Relaxed point defects in ScMg2Au3 (P-3m1)

Each is one defect in a periodic cell, named by the atoms that it adds and removes. Nearby atoms may have rearranged, and its site needn't be the most stable one. Unless it was free, the lattice is the bulk crystal's, which may come from another functional.

One Sc vacancy (Au24Mg16Sc7), relaxed in r2SCAN:
47
Lattice="-9.374 0 0 4.687 -8.1181 0 14.061 -8.1181 11.4364" pbc="T T T"
Mg 0 -8.118 0.051
Au 0 -2.706 1.007
Au -2.578 -6.63 1.126
Au 2.578 -6.63 1.126
Au -4.687 -2.977 1.126
Sc 0 -5.45 1.847
Sc -6.997 -1.334 1.847
Sc -2.376 -1.334 1.847
Au 4.687 -8.064 2.831
Au -2.39 -4.086 2.831
Au 2.39 -4.086 2.831
Au 0 -8.118 2.865
Mg 0 -2.706 3.793
Mg 9.374 -10.827 3.897
Mg 2.346 -6.764 3.897
Mg 7.028 -6.764 3.897
Au 4.687 -5.412 4.64
Au 2.35 -9.475 4.703
Au 7.024 -9.475 4.703
Au 0 -5.405 4.703
Mg 4.687 -8.106 5.685
Mg -2.354 -4.065 5.685
Mg 2.354 -4.065 5.685
Mg 9.374 -8.118 5.762
Au 4.687 -10.824 6.639
Au 9.374 -10.846 6.757
Au 2.363 -6.754 6.757
Au 7.011 -6.754 6.757
Mg 2.332 -9.464 7.545
Mg 7.042 -9.464 7.545
Mg 0 -5.426 7.545
Mg 4.687 -5.412 7.574
Au 7.029 -12.176 8.535
Au 11.719 -12.176 8.535
Au 4.687 -8.12 8.535
Au 9.374 -8.118 8.701
Sc 4.687 -10.824 9.492
Sc 7.085 -14.852 9.616
Sc 11.663 -14.852 9.616
Sc 9.374 -10.887 9.616
Au 14.061 -13.534 10.363
Au 7.034 -9.469 10.363
Au 11.714 -9.469 10.363
Au 9.374 -13.53 10.813
Mg 11.76 -12.153 11.434
Mg 16.362 -12.153 11.434
Mg 14.061 -8.167 11.434

One Mg vacancy (Au24Mg15Sc8), relaxed in r2SCAN:
47
Lattice="-9.374 0 0 4.687 -8.1181 0 14.061 -8.1181 11.4364" pbc="T T T"
Mg -2.343 -4.059 0
Mg 2.343 -4.059 0
Mg -4.687 0 0
Au -2.326 -6.755 1.022
Au 2.326 -6.755 1.022
Au 0 -2.726 1.022
Au -4.687 -2.706 1.077
Sc 0 -5.412 1.849
Sc -4.687 -5.45 1.858
Sc -7.064 -1.334 1.858
Sc -2.31 -1.334 1.858
Au 4.687 -8.118 2.83
Au 0 -8.138 2.867
Au -2.361 -4.049 2.867
Au 2.361 -4.049 2.867
Mg 4.687 -10.819 3.867
Mg 9.374 -10.824 3.895
Mg 2.348 -6.768 3.867
Mg 7.026 -6.768 3.867
Au 2.347 -9.469 4.723
Au 7.027 -9.469 4.723
Au 0 -5.412 4.69
Au 4.687 -5.416 4.723
Mg 4.687 -8.118 5.718
Mg 9.374 -8.118 5.718
Mg 2.343 -4.059 5.718
Mg 7.03 -4.059 5.718
Au 4.687 -10.82 6.713
Au 9.374 -10.824 6.746
Au 2.347 -6.767 6.713
Au 7.027 -6.767 6.713
Mg 0 -5.412 7.541
Mg 2.348 -9.469 7.57
Mg 7.026 -9.469 7.57
Mg 4.687 -5.417 7.57
Au 7.013 -12.187 8.569
Au 11.735 -12.187 8.569
Au 4.687 -8.118 8.606
Au 9.374 -8.098 8.569
Sc 11.684 -14.902 9.578
Sc 16.438 -14.902 9.578
Sc 9.374 -10.824 9.587
Sc 14.061 -10.786 9.578
Au 9.374 -13.511 10.415
Au 14.061 -13.53 10.359
Au 7.048 -9.481 10.415
Au 11.7 -9.481 10.415

One Au vacancy (Au23Mg16Sc8), relaxed in r2SCAN:
47
Lattice="-9.374 0 0 4.687 -8.1181 0 14.061 -8.1181 11.4364" pbc="T T T"
Mg -2.328 -4.05 0.004
Mg 2.328 -4.05 0.004
Mg 0 -0.018 0.004
Au -2.36 -6.756 0.972
Au 2.36 -6.756 0.972
Au -4.687 -2.725 0.972
Au 0 -2.706 1.069
Sc 0 -5.423 1.896
Sc -7.021 -1.347 1.896
Sc -2.353 -1.347 1.896
Sc 4.687 -5.412 1.952
Au 0 -8.118 2.888
Au 4.687 -8.101 2.875
Au -2.358 -4.067 2.875
Au 2.358 -4.067 2.875
Mg 4.687 -10.824 3.877
Mg 9.374 -10.835 3.861
Mg 2.353 -6.76 3.861
Mg 7.021 -6.76 3.861
Au 2.342 -9.47 4.738
Au 7.032 -9.47 4.738
Au 0 -5.414 4.738
Mg 0 -8.118 5.712
Mg 4.687 -8.105 5.706
Mg 2.355 -4.065 5.706
Mg 7.019 -4.065 5.706
Au 4.687 -10.824 6.703
Au 9.374 -10.834 6.667
Au 2.352 -6.76 6.667
Au 7.022 -6.76 6.667
Mg 4.687 -5.412 7.549
Mg 2.349 -9.474 7.576
Mg 7.025 -9.474 7.576
Mg 0 -5.406 7.576
Au 9.374 -8.118 8.526
Au 7.027 -12.175 8.577
Au 11.721 -12.175 8.577
Au 4.687 -8.122 8.577
Sc 7.038 -14.879 9.53
Sc 11.71 -14.879 9.53
Sc 9.374 -10.833 9.53
Sc 14.061 -10.824 9.564
Au 14.061 -13.546 10.433
Au 7.044 -9.463 10.433
Au 11.704 -9.463 10.433
Au 9.374 -13.53 10.494
Mg 9.374 -8.118 11.432
